Relaxed structures from a DFT study of a Si vacancy near the interface of SiO2 on Si(001) under 1.5% biaxial tension

They can include metastable forms and reference structures, such as a clean host or a free molecule. Learned potentials proposed many of the starting structures, and made any amorphous part.

A periodic cell (H6O69Si132, charge -1, net moment 1 μB), relaxed in r2SCAN:
207
Lattice="11.0519 0 0 0 11.0519 0 0.5807 0.1501 29.684" pbc="T T T"
O 2.862 8.276 0.163
O 8.46 2.697 0.265
Si 1.703 7.178 0.626
Si 3.983 9.411 0.638
Si 1.312 1.248 0.72
Si 4.452 4.16 0.652
Si 9.297 9.211 0.712
Si 7.356 1.569 0.776
Si 7.59 7.46 0.758
Si 9.577 3.774 0.857
Si 2.872 5.468 1.866
Si 5.674 8.284 1.921
Si 5.753 2.777 2.039
Si 8.45 5.554 1.953
Si 0.092 8.289 1.953
Si 2.858 11.022 1.975
Si 8.422 10.965 2.063
Si 0.059 2.603 2.17
Si 4.295 1.35 3.3
Si 1.52 4.093 3.306
Si 4.305 6.82 3.258
Si 9.867 6.837 3.348
Si 1.474 9.647 3.341
Si 7.088 4.171 3.376
Si 6.96 9.657 3.377
Si 9.784 1.223 3.488
Si 2.898 8.215 4.615
Si 2.906 2.715 4.66
Si 8.421 2.711 4.718
Si 0.167 5.455 4.701
Si 5.649 5.478 4.7
Si 8.41 8.227 4.655
Si 5.623 11.031 4.721
Si 0.141 10.946 4.79
Si 1.534 1.326 6.043
Si 4.282 4.073 6.044
Si 9.831 4.067 6.045
Si 1.547 6.843 6.026
Si 7.043 6.851 6.031
Si 4.249 9.598 6.015
Si 7.028 1.339 6.062
Si 9.781 9.565 6.073
Si 0.149 2.686 7.397
Si 5.652 2.69 7.413
Si 8.424 5.443 7.366
Si 2.911 5.461 7.39
Si 5.646 8.224 7.367
Si 11.184 8.186 7.389
Si 2.887 10.974 7.381
Si 8.406 10.979 7.4
Si 4.279 1.273 8.742
Si 9.805 1.306 8.744
Si 1.539 4.061 8.732
Si 7.047 4.075 8.739
Si 9.808 6.795 8.73
Si 1.505 9.589 8.728
Si 7.015 9.583 8.735
Si 4.288 6.844 8.751
Si 2.936 2.687 10.073
Si 8.416 2.683 10.091
Si 11.19 5.412 10.07
Si 5.679 5.458 10.093
Si 2.886 8.224 10.096
Si 8.395 8.167 10.052
Si 5.626 10.924 10.106
Si 11.184 10.958 10.08
Si 1.565 1.285 11.391
Si 6.986 1.294 11.4
Si 4.328 4.057 11.44
Si 9.809 4.067 11.442
Si 1.517 6.797 11.405
Si 9.771 9.54 11.373
Si 7.066 6.796 11.48
Si 4.265 9.544 11.524
Si 11.222 2.646 12.695
Si 11.122 8.134 12.716
Si 8.341 10.897 12.668
Si 5.738 2.733 12.819
Si 8.397 5.376 12.849
Si 2.936 5.453 12.754
Si 2.907 11.015 12.835
Si 5.635 8.088 12.879
Si 9.768 1.225 13.889
Si 1.533 4.064 14.029
Si 1.435 9.534 13.995
Si 6.966 9.595 14.122
Si 4.305 1.411 14.192
Si 9.779 6.809 14.178
Si 6.957 4.166 14.281
Si 4.272 6.694 14.321
Si 8.538 2.666 15.236
Si 11.057 10.882 15.248
Si 11.268 5.432 15.431
Si 2.841 8.27 15.354
Si 3.149 3.088 15.479
Si 8.377 8.27 15.475
Si 5.683 11.059 15.514
O 1.089 0.858 15.943
Si 4.332 5.022 16.19
Si 10.268 3.629 16.551
Si 7.42 1.216 16.691
Si 1.815 6.658 16.705
Si 4.091 9.733 16.684
Si 9.503 9.906 16.74
Si 0.921 2.07 17.008
O 2.437 2.693 16.96
O 3.113 5.722 17.117
Si 7.131 7.391 17.235
O 5.475 4.569 17.302
O 8.466 11.097 17.269
H 3.194 10.657 17.438
O 6.85 2.248 17.859
H 9.806 3.98 17.914
O 1.096 7.274 18.043
O 10.166 9.122 18.034
Si 5.521 8.732 18.194
O 0.476 1.335 18.392
Si 6.388 3.733 18.356
O 7.683 4.652 18.756
O 9.758 6.566 18.836
Si 10.809 7.813 18.763
Si 8.159 6.21 18.988
O 6.081 10.074 18.992
O 4.939 7.737 19.382
O 5.52 3.474 19.699
Si 11.109 1.332 19.943
O 9.497 1.225 20.222
O 11.261 8.339 20.234
O 4.834 0.957 20.366
Si 5.76 10.691 20.447
O 0.602 2.724 20.543
O 7.876 6.519 20.575
O 0.691 11.024 20.596
Si 4.749 2.53 20.752
O 3.202 2.949 20.796
Si 4.708 7.941 20.968
O 1.719 5.121 21.084
O 7.168 11.142 21.096
Si 11.083 9.649 21.165
Si 8.739 0.295 21.327
Si 1.779 3.492 21.333
O 3.187 7.471 21.287
O 4.999 9.517 21.304
O 9.486 9.906 21.347
O 5.688 7.012 21.866
Si 2.436 6.238 22.021
Si 7.155 6.343 22.007
O 5.434 2.721 22.211
O 7.09 4.774 22.441
O 0.719 9.347 22.594
O 8.912 0.981 22.778
O 3.561 5.388 22.826
O 1.496 3.106 22.873
O 1.399 6.846 23.098
Si 6.312 3.593 23.241
O 7.925 7.141 23.191
H 1.98 3.541 23.582
Si 0.722 8.181 23.706
O 7.283 2.582 24.062
O 10.278 7.806 24.131
Si 8.213 1.254 24.198
O 5.352 4.305 24.341
Si 4.008 5.192 24.354
Si 8.798 7.362 24.53
O 7.346 10.984 24.65
O 2.779 4.355 25.026
O 4.234 6.634 25.04
O 1.51 8.697 25.007
O 9.432 1.551 25.228
O 8.872 5.944 25.334
O 8.185 8.565 25.448
O 5.644 8.898 25.427
Si 7.05 9.714 25.639
H 2.98 10.683 25.577
O 0.807 2.741 25.852
Si 4.731 7.733 26.124
Si 2.296 9.52 26.153
Si 10.361 2.273 26.332
Si 2.082 3.636 26.301
O 9.589 3.664 26.722
O 3.429 8.486 26.748
Si 9.149 5.235 26.766
O 3.213 2.703 26.98
O 5.435 4.179 27.115
O 7.008 10.364 27.128
O 5.587 6.876 27.223
O 1.647 4.819 27.298
O 1.233 10.067 27.261
O 10.603 1.141 27.488
O 5.422 1.459 27.469
O 10.355 6.075 27.486
O 7.761 5.337 27.588
Si 4.654 2.867 27.696
Si 6.169 5.469 27.807
Si 6.226 0.24 28.199
Si 11.265 10.889 28.227
Si 0.617 5.556 28.296
O 10.149 9.857 28.82
O 1.447 6.752 29.001
H 7.876 7.369 29.009
O 5.192 10.332 29.005
O 7.316 0.944 29.158
O 4.461 3.184 29.273
O 11.13 4.449 29.334
H 2.459 2.305 29.4
O 5.873 5.393 29.405
O 0.988 0.32 29.556

A periodic cell (H6O69Si132), relaxed in r2SCAN:
207
Lattice="11.0519 0 0 0 11.0519 0 0.5807 0.1501 29.684" pbc="T T T"
O 2.875 8.259 0.167
O 8.471 2.68 0.265
Si 1.718 7.163 0.636
Si 3.994 9.395 0.64
Si 1.321 1.219 0.715
Si 4.447 4.144 0.651
Si 9.303 9.189 0.707
Si 7.363 1.555 0.774
Si 7.596 7.44 0.754
Si 9.59 3.751 0.861
Si 2.877 5.45 1.873
Si 8.457 5.533 1.946
Si 5.683 8.263 1.919
Si 5.754 2.759 2.031
Si 0.098 8.271 1.952
Si 2.867 11.002 1.976
Si 8.428 10.945 2.055
Si 0.069 2.574 2.169
Si 4.303 1.329 3.296
Si 1.526 4.069 3.303
Si 4.315 6.799 3.257
Si 9.874 6.815 3.341
Si 1.48 9.627 3.339
Si 7.093 4.151 3.367
Si 6.967 9.636 3.37
Si 9.791 1.197 3.484
Si 2.904 8.193 4.609
Si 8.415 8.203 4.645
Si 2.913 2.692 4.654
Si 8.425 2.688 4.707
Si 0.17 5.431 4.693
Si 5.656 5.456 4.694
Si 5.629 11.008 4.713
Si 0.146 10.921 4.787
Si 1.54 1.303 6.035
Si 4.289 4.049 6.035
Si 9.835 4.043 6.035
Si 1.551 6.818 6.015
Si 7.051 6.827 6.023
Si 4.256 9.574 6.007
Si 7.033 1.315 6.051
Si 9.784 9.537 6.064
Si 0.153 2.662 7.386
Si 5.656 2.663 7.402
Si 2.914 5.436 7.377
Si 8.428 5.416 7.357
Si 5.654 8.201 7.356
Si 11.185 8.156 7.377
Si 2.893 10.948 7.371
Si 8.41 10.953 7.386
Si 4.284 1.246 8.732
Si 9.807 1.28 8.727
Si 1.544 4.036 8.718
Si 7.051 4.047 8.726
Si 4.293 6.819 8.732
Si 9.814 6.762 8.722
Si 1.503 9.563 8.707
Si 7.023 9.559 8.725
Si 8.404 8.14 10.037
Si 2.937 2.66 10.06
Si 8.417 2.651 10.076
Si 5.677 5.429 10.072
Si 11.196 5.376 10.064
Si 2.883 8.197 10.067
Si 5.632 10.897 10.097
Si 11.187 10.935 10.06
Si 1.562 1.26 11.374
Si 6.993 1.265 11.395
Si 4.333 4.024 11.423
Si 9.813 4.021 11.431
Si 1.533 6.766 11.384
Si 7.065 6.769 11.45
Si 9.787 9.513 11.355
Si 4.249 9.518 11.495
Si 11.219 2.595 12.704
Si 2.935 5.41 12.737
Si 11.157 8.12 12.694
Si 8.351 10.858 12.653
Si 5.742 2.709 12.81
Si 8.393 5.341 12.808
Si 5.604 8.045 12.832
Si 2.909 11.003 12.816
Si 9.763 1.166 13.918
Si 1.526 4.032 14.021
Si 1.474 9.509 13.996
Si 9.799 6.773 14.103
Si 6.901 9.58 14.056
Si 4.284 1.408 14.182
Si 6.956 4.157 14.261
Si 4.27 6.648 14.298
Si 8.533 2.657 15.211
Si 2.894 8.247 15.342
Si 8.345 8.232 15.319
Si 11.109 10.836 15.282
Si 11.254 5.417 15.398
Si 3.135 3.08 15.495
Si 5.673 11.056 15.482
O 1.104 0.809 16.007
Si 4.27 5.04 16.212
Si 10.259 3.616 16.524
Si 1.772 6.684 16.648
Si 9.401 9.9 16.623
Si 7.377 1.242 16.655
Si 4.248 9.611 16.694
Si 0.907 2.067 17.019
O 2.423 2.686 16.978
O 3.042 5.74 17.139
O 8.419 11.085 17.228
O 5.458 4.662 17.305
Si 7.838 7.796 17.555
H 3.39 10.435 17.602
O 6.785 2.278 17.811
H 9.793 3.955 17.889
O 0.956 7.42 17.891
O 9.518 8.682 17.988
Si 6.335 3.758 18.335
Si 5.805 8.824 18.259
O 0.409 1.366 18.403
O 7.656 4.655 18.731
Si 10.716 7.714 18.783
O 6.119 10.248 19.014
Si 8.28 6.094 19.133
O 9.917 6.333 19.08
O 5.254 7.769 19.406
O 5.48 3.503 19.681
Si 11.058 1.458 19.957
O 11.196 8.544 20.069
O 9.446 1.373 20.247
O 4.747 1.013 20.394
O 0.579 2.867 20.477
Si 5.739 10.804 20.485
O 0.626 0.108 20.645
O 7.936 6.421 20.678
Si 4.708 2.592 20.769
O 3.172 3.031 20.831
O 1.744 5.233 21.041
Si 4.846 7.974 20.97
O 7.114 0.271 21.149
Si 10.999 9.766 21.126
O 3.316 7.475 21.179
O 9.395 10.002 21.249
Si 8.697 0.418 21.342
Si 1.743 3.609 21.315
O 5.047 9.563 21.296
O 5.78 7.079 21.942
Si 2.516 6.31 21.98
Si 7.211 6.343 22.121
O 5.437 2.77 22.201
O 0.596 9.376 22.535
O 7.096 4.792 22.572
O 8.94 1.017 22.815
O 1.382 3.242 22.839
O 3.592 5.426 22.81
O 1.498 6.979 23.033
O 8.038 7.163 23.236
Si 6.288 3.583 23.3
H 1.865 3.635 23.576
Si 0.762 8.258 23.688
O 7.242 2.546 24.099
Si 8.212 1.247 24.236
O 10.384 7.789 24.231
O 5.291 4.261 24.379
Si 3.98 5.195 24.356
Si 8.884 7.368 24.599
O 7.371 10.951 24.646
O 1.611 8.87 24.9
O 2.718 4.381 24.992
O 4.233 6.627 25.046
O 9.415 1.552 25.273
O 8.917 5.938 25.372
O 5.688 8.861 25.422
O 8.246 8.571 25.494
Si 7.079 9.695 25.656
H 3.069 10.772 25.694
O 0.801 2.73 25.852
Si 4.744 7.725 26.128
Si 2.347 9.582 26.155
Si 2.072 3.638 26.288
Si 10.365 2.267 26.366
O 3.441 8.495 26.727
O 9.604 3.658 26.767
Si 9.165 5.228 26.811
O 3.229 2.719 26.939
O 5.456 4.171 27.121
O 7.009 10.362 27.131
O 5.585 6.867 27.234
O 1.232 10.055 27.244
O 1.644 4.814 27.294
O 10.619 1.133 27.513
O 5.414 1.451 27.473
O 10.359 6.073 27.538
O 7.766 5.338 27.607
Si 4.655 2.866 27.688
Si 6.173 5.463 27.821
Si 6.224 0.236 28.203
Si 11.275 10.866 28.232
Si 0.633 5.541 28.318
O 10.157 9.832 28.814
O 1.473 6.733 29.01
H 7.876 7.36 29.006
O 5.197 10.321 29.007
O 7.319 0.938 29.154
O 4.442 3.187 29.262
H 2.459 2.268 29.383
O 11.162 4.422 29.351
O 5.873 5.384 29.416
O 1.003 0.275 29.566

A periodic cell (H6O69Si132), relaxed in r2SCAN:
207
Lattice="11.0519 0 0 0 11.0519 0 0.5807 0.1501 29.684" pbc="T T T"
O 2.865 8.288 0.17
O 8.463 2.711 0.271
Si 4.457 4.165 0.647
Si 1.706 7.188 0.623
Si 3.987 9.424 0.637
Si 1.315 1.261 0.718
Si 9.303 9.222 0.714
Si 7.361 1.579 0.775
Si 7.593 7.473 0.761
Si 9.58 3.788 0.857
Si 2.876 5.478 1.863
Si 5.677 8.298 1.924
Si 5.757 2.789 2.041
Si 8.453 5.569 1.957
Si 0.097 8.301 1.955
Si 2.862 11.037 1.975
Si 8.428 10.979 2.064
Si 0.061 2.615 2.171
Si 4.297 1.366 3.302
Si 1.522 4.108 3.305
Si 4.306 6.833 3.257
Si 1.476 9.663 3.341
Si 7.088 4.189 3.379
Si 9.87 6.853 3.351
Si 6.962 9.673 3.378
Si 9.786 1.239 3.491
Si 2.901 8.232 4.615
Si 2.908 2.733 4.661
Si 8.423 2.729 4.719
Si 0.171 5.472 4.702
Si 5.649 5.498 4.703
Si 8.412 8.246 4.658
Si 5.625 11.048 4.723
Si 0.144 10.963 4.792
Si 1.534 1.345 6.045
Si 4.282 4.092 6.047
Si 9.832 4.087 6.046
Si 1.549 6.862 6.028
Si 7.043 6.875 6.035
Si 4.25 9.616 6.017
Si 7.028 1.359 6.063
Si 9.783 9.585 6.077
Si 0.149 2.707 7.4
Si 5.651 2.708 7.415
Si 2.913 5.483 7.394
Si 8.424 5.465 7.365
Si 11.187 8.207 7.392
Si 5.647 8.25 7.375
Si 2.888 10.992 7.383
Si 8.409 11.004 7.403
Si 4.278 1.292 8.744
Si 1.54 4.08 8.735
Si 7.047 4.098 8.736
Si 9.807 6.817 8.728
Si 1.508 9.609 8.732
Si 7.02 9.616 8.744
Si 9.808 1.328 8.751
Si 4.291 6.867 8.755
Si 2.933 2.702 10.078
Si 8.413 2.715 10.096
Si 11.195 5.442 10.069
Si 5.684 5.478 10.093
Si 2.89 8.246 10.101
Si 8.403 8.199 10.051
Si 5.621 10.953 10.121
Si 11.187 10.981 10.087
Si 1.568 1.301 11.403
Si 7.002 1.321 11.413
Si 4.311 4.095 11.435
Si 9.828 4.075 11.441
Si 1.516 6.823 11.407
Si 9.776 9.567 11.381
Si 7.055 6.841 11.468
Si 4.268 9.56 11.535
Si 11.225 2.66 12.719
Si 11.143 8.172 12.722
Si 8.332 10.909 12.685
Si 5.673 2.737 12.828
Si 2.916 5.47 12.76
Si 8.472 5.497 12.819
Si 2.912 11.03 12.848
Si 5.635 8.106 12.896
Si 9.807 1.187 13.891
Si 1.474 9.534 14.017
Si 7.236 3.994 14.095
Si 1.538 4.069 14.052
Si 6.98 9.598 14.143
Si 4.298 1.403 14.239
Si 9.829 6.87 14.217
Si 4.288 6.667 14.318
Si 8.636 2.606 15.336
Si 11.091 10.87 15.29
Si 2.877 8.26 15.379
Si 3.138 3.075 15.51
Si 11.289 5.447 15.453
Si 8.394 8.291 15.51
Si 5.695 11.049 15.537
O 1.098 0.898 15.938
Si 4.312 5.002 16.216
Si 10.319 3.662 16.618
Si 7.421 1.18 16.741
Si 1.833 6.663 16.737
Si 4.116 9.722 16.714
Si 9.532 9.899 16.783
O 2.456 2.688 17.002
Si 0.94 2.066 17.054
O 3.132 5.72 17.148
O 5.527 4.505 17.215
Si 7.116 7.293 17.164
O 8.489 11.086 17.301
H 3.203 10.646 17.449
O 6.872 2.225 17.891
H 9.814 3.995 17.966
O 1.112 7.269 18.067
O 10.192 9.114 18.064
Si 5.56 8.677 18.181
O 0.476 1.294 18.402
Si 6.396 3.718 18.359
O 7.683 4.639 18.761
O 9.766 6.554 18.837
Si 10.82 7.796 18.798
Si 8.161 6.206 18.982
O 6.136 10.017 18.975
O 4.963 7.692 19.364
O 5.477 3.483 19.663
Si 11.115 1.301 19.963
O 9.503 1.19 20.225
O 4.877 0.942 20.303
O 11.275 8.313 20.265
Si 5.782 10.661 20.42
O 0.606 2.703 20.538
O 7.868 6.523 20.561
O 0.705 10.998 20.61
Si 4.753 2.504 20.729
O 3.201 2.894 20.791
Si 4.707 7.918 20.949
O 1.735 5.091 21.075
O 7.179 11.1 21.096
Si 11.099 9.628 21.196
Si 8.747 0.264 21.339
Si 1.788 3.464 21.336
O 3.186 7.442 21.254
O 4.984 9.502 21.259
O 9.501 9.879 21.363
O 5.687 7.008 21.86
Si 2.444 6.216 22.011
Si 7.153 6.336 22.001
O 5.457 2.698 22.176
O 7.085 4.763 22.414
O 0.739 9.334 22.619
O 8.921 0.962 22.779
O 3.573 5.377 22.818
O 1.504 3.081 22.874
O 1.41 6.828 23.087
Si 6.317 3.577 23.221
O 7.92 7.126 23.188
H 1.98 3.52 23.587
Si 0.727 8.15 23.717
O 7.293 2.574 24.042
O 10.277 7.774 24.11
Si 8.222 1.249 24.198
O 5.352 4.278 24.322
Si 4.019 5.181 24.348
Si 8.796 7.349 24.526
O 7.353 10.982 24.655
O 2.784 4.356 25.024
O 4.258 6.622 25.032
O 1.496 8.647 25.035
O 9.439 1.555 25.226
O 8.865 5.935 25.337
O 8.195 8.562 25.44
O 5.654 8.896 25.426
H 2.966 10.652 25.548
Si 7.06 9.71 25.64
O 0.815 2.746 25.853
Si 4.744 7.726 26.119
Si 2.296 9.496 26.154
Si 10.37 2.275 26.331
Si 2.091 3.638 26.303
O 9.597 3.661 26.73
O 3.44 8.473 26.747
Si 9.155 5.232 26.768
O 3.223 2.706 26.982
O 5.447 4.181 27.115
O 7.019 10.359 27.132
O 5.603 6.877 27.222
O 1.659 4.82 27.306
O 1.248 10.059 27.27
O 10.615 1.139 27.485
O 5.435 1.461 27.467
O 10.364 6.077 27.479
O 7.775 5.337 27.604
Si 4.665 2.869 27.693
Si 6.181 5.471 27.807
Si 6.237 0.243 28.196
Si 11.279 10.89 28.225
Si 0.625 5.563 28.292
O 10.159 9.865 28.826
O 1.451 6.763 29.001
H 7.878 7.378 29.014
O 5.2 10.341 29.009
O 7.323 0.947 29.162
O 4.474 3.184 29.274
O 11.136 4.466 29.342
H 2.463 2.327 29.408
O 5.878 5.4 29.407
O 0.998 0.328 29.557

A periodic cell (H6O69Si132, charge +1, net moment 1 μB), relaxed in r2SCAN:
207
Lattice="11.0519 0 0 0 11.0519 0 0.5807 0.1501 29.684" pbc="T T T"
O 2.87 8.262 0.17
O 8.466 2.684 0.266
Si 4.439 4.145 0.647
Si 1.712 7.166 0.631
Si 3.989 9.399 0.636
Si 1.315 1.222 0.71
Si 9.298 9.19 0.702
Si 7.358 1.559 0.769
Si 7.591 7.442 0.75
Si 9.586 3.755 0.857
Si 2.871 5.453 1.869
Si 8.452 5.537 1.942
Si 0.093 8.275 1.948
Si 5.678 8.266 1.914
Si 5.748 2.761 2.027
Si 2.862 11.006 1.972
Si 8.423 10.948 2.05
Si 0.065 2.579 2.165
Si 4.298 1.334 3.291
Si 1.52 4.074 3.299
Si 4.309 6.803 3.251
Si 9.868 6.819 3.336
Si 1.475 9.632 3.333
Si 7.086 4.156 3.361
Si 6.962 9.64 3.364
Si 9.785 1.201 3.478
Si 2.907 2.697 4.648
Si 2.899 8.198 4.601
Si 8.41 8.209 4.639
Si 8.42 2.693 4.698
Si 0.165 5.436 4.687
Si 5.65 5.462 4.688
Si 5.624 11.012 4.707
Si 0.141 10.926 4.781
Si 1.534 1.307 6.029
Si 7.027 1.321 6.042
Si 9.828 4.048 6.026
Si 4.282 4.055 6.028
Si 1.546 6.824 6.008
Si 7.045 6.834 6.016
Si 4.25 9.579 5.999
Si 9.779 9.543 6.057
Si 8.424 5.423 7.347
Si 5.648 8.207 7.349
Si 0.145 2.667 7.377
Si 5.649 2.668 7.393
Si 2.909 5.443 7.37
Si 11.181 8.163 7.37
Si 2.886 10.952 7.363
Si 8.406 10.962 7.377
Si 4.277 1.251 8.722
Si 9.804 1.284 8.721
Si 1.537 4.04 8.708
Si 7.045 4.053 8.712
Si 4.288 6.826 8.725
Si 9.809 6.769 8.711
Si 1.499 9.568 8.702
Si 7.021 9.569 8.714
Si 2.924 2.659 10.048
Si 8.406 8.157 10.023
Si 8.409 2.66 10.065
Si 5.675 5.432 10.06
Si 11.196 5.389 10.053
Si 2.879 8.203 10.062
Si 5.622 10.901 10.086
Si 11.183 10.94 10.057
Si 1.555 1.264 11.375
Si 6.998 1.261 11.38
Si 4.307 4.042 11.4
Si 9.82 4.016 11.413
Si 1.526 6.775 11.381
Si 7.05 6.798 11.425
Si 9.784 9.523 11.354
Si 4.244 9.526 11.489
Si 11.215 2.6 12.71
Si 2.922 5.413 12.734
Si 11.16 8.134 12.694
Si 8.343 10.86 12.659
Si 5.663 2.663 12.773
Si 8.449 5.427 12.761
Si 5.605 8.062 12.825
Si 2.899 11.001 12.817
Si 9.788 1.136 13.917
Si 1.525 4.03 14.029
Si 7.162 3.962 14.048
Si 1.491 9.496 14.008
Si 9.824 6.801 14.133
Si 6.905 9.578 14.066
Si 4.265 1.384 14.213
Si 4.283 6.637 14.275
Si 8.6 2.596 15.291
Si 8.348 8.239 15.338
Si 11.128 10.819 15.307
Si 11.267 5.417 15.411
Si 2.916 8.226 15.351
Si 3.119 3.064 15.509
Si 5.675 11.041 15.499
O 1.108 0.819 16.011
Si 4.268 5.015 16.224
Si 10.293 3.632 16.57
Si 7.37 1.206 16.698
Si 1.786 6.678 16.667
Si 4.259 9.592 16.71
Si 9.417 9.887 16.652
O 2.43 2.678 17
Si 0.916 2.054 17.053
O 3.065 5.729 17.145
O 5.525 4.62 17.221
O 8.427 11.066 17.254
Si 7.851 7.791 17.579
H 3.38 10.413 17.6
O 6.802 2.259 17.839
H 9.799 3.964 17.924
O 0.97 7.408 17.907
O 9.532 8.669 17.995
Si 6.348 3.748 18.339
Si 5.818 8.824 18.282
O 0.405 1.341 18.415
O 7.661 4.652 18.734
Si 10.732 7.704 18.808
O 6.12 10.259 19.012
O 9.926 6.325 19.091
Si 8.289 6.087 19.156
O 5.266 7.767 19.418
O 5.441 3.526 19.647
Si 11.057 1.457 19.977
O 11.208 8.549 20.079
O 9.445 1.376 20.254
O 4.751 1.029 20.373
O 0.581 2.876 20.46
Si 5.737 10.817 20.488
O 0.626 0.112 20.667
O 7.935 6.419 20.69
Si 4.7 2.605 20.761
O 3.164 3.036 20.831
O 1.743 5.244 21.035
Si 4.847 7.981 20.984
O 7.112 0.278 21.146
Si 10.997 9.768 21.143
O 3.319 7.478 21.178
O 9.39 10.001 21.236
Si 8.695 0.417 21.349
Si 1.737 3.62 21.316
O 5.04 9.576 21.289
Si 2.516 6.315 21.985
O 5.788 7.096 21.954
Si 7.215 6.352 22.142
O 5.454 2.788 22.174
O 7.096 4.803 22.587
O 0.58 9.376 22.554
O 8.943 1.007 22.821
O 1.363 3.25 22.833
O 3.592 5.427 22.808
O 1.499 6.986 23.034
O 8.052 7.176 23.241
Si 6.288 3.584 23.301
H 1.84 3.636 23.578
Si 0.763 8.257 23.706
O 7.238 2.54 24.09
Si 8.209 1.242 24.241
O 10.393 7.779 24.257
O 5.278 4.246 24.375
Si 3.973 5.19 24.358
Si 8.888 7.369 24.616
O 7.366 10.947 24.645
O 1.621 8.875 24.906
O 2.706 4.379 24.985
O 4.233 6.619 25.049
O 9.408 1.552 25.278
O 8.903 5.934 25.379
O 5.689 8.855 25.418
O 8.249 8.574 25.504
Si 7.076 9.692 25.659
H 3.078 10.775 25.708
O 0.795 2.729 25.85
Si 4.745 7.721 26.129
Si 2.355 9.584 26.164
Si 2.064 3.638 26.286
Si 10.361 2.267 26.369
O 3.446 8.493 26.733
O 9.6 3.656 26.774
Si 9.159 5.224 26.817
O 3.223 2.722 26.936
O 5.45 4.173 27.123
O 7.002 10.362 27.132
O 5.588 6.867 27.236
O 1.639 4.815 27.292
O 1.238 10.054 27.252
O 10.618 1.132 27.516
O 5.409 1.454 27.471
O 10.352 6.073 27.54
O 7.764 5.332 27.62
Si 4.649 2.868 27.685
Si 6.171 5.463 27.823
Si 6.218 0.239 28.199
Si 11.274 10.865 28.232
Si 0.629 5.543 28.314
O 10.153 9.831 28.813
O 1.469 6.736 29.008
H 7.871 7.359 29.003
O 5.191 10.326 29.009
O 7.312 0.94 29.154
O 4.434 3.186 29.262
H 2.45 2.268 29.375
O 11.162 4.427 29.354
O 5.865 5.387 29.42
O 0.992 0.273 29.575
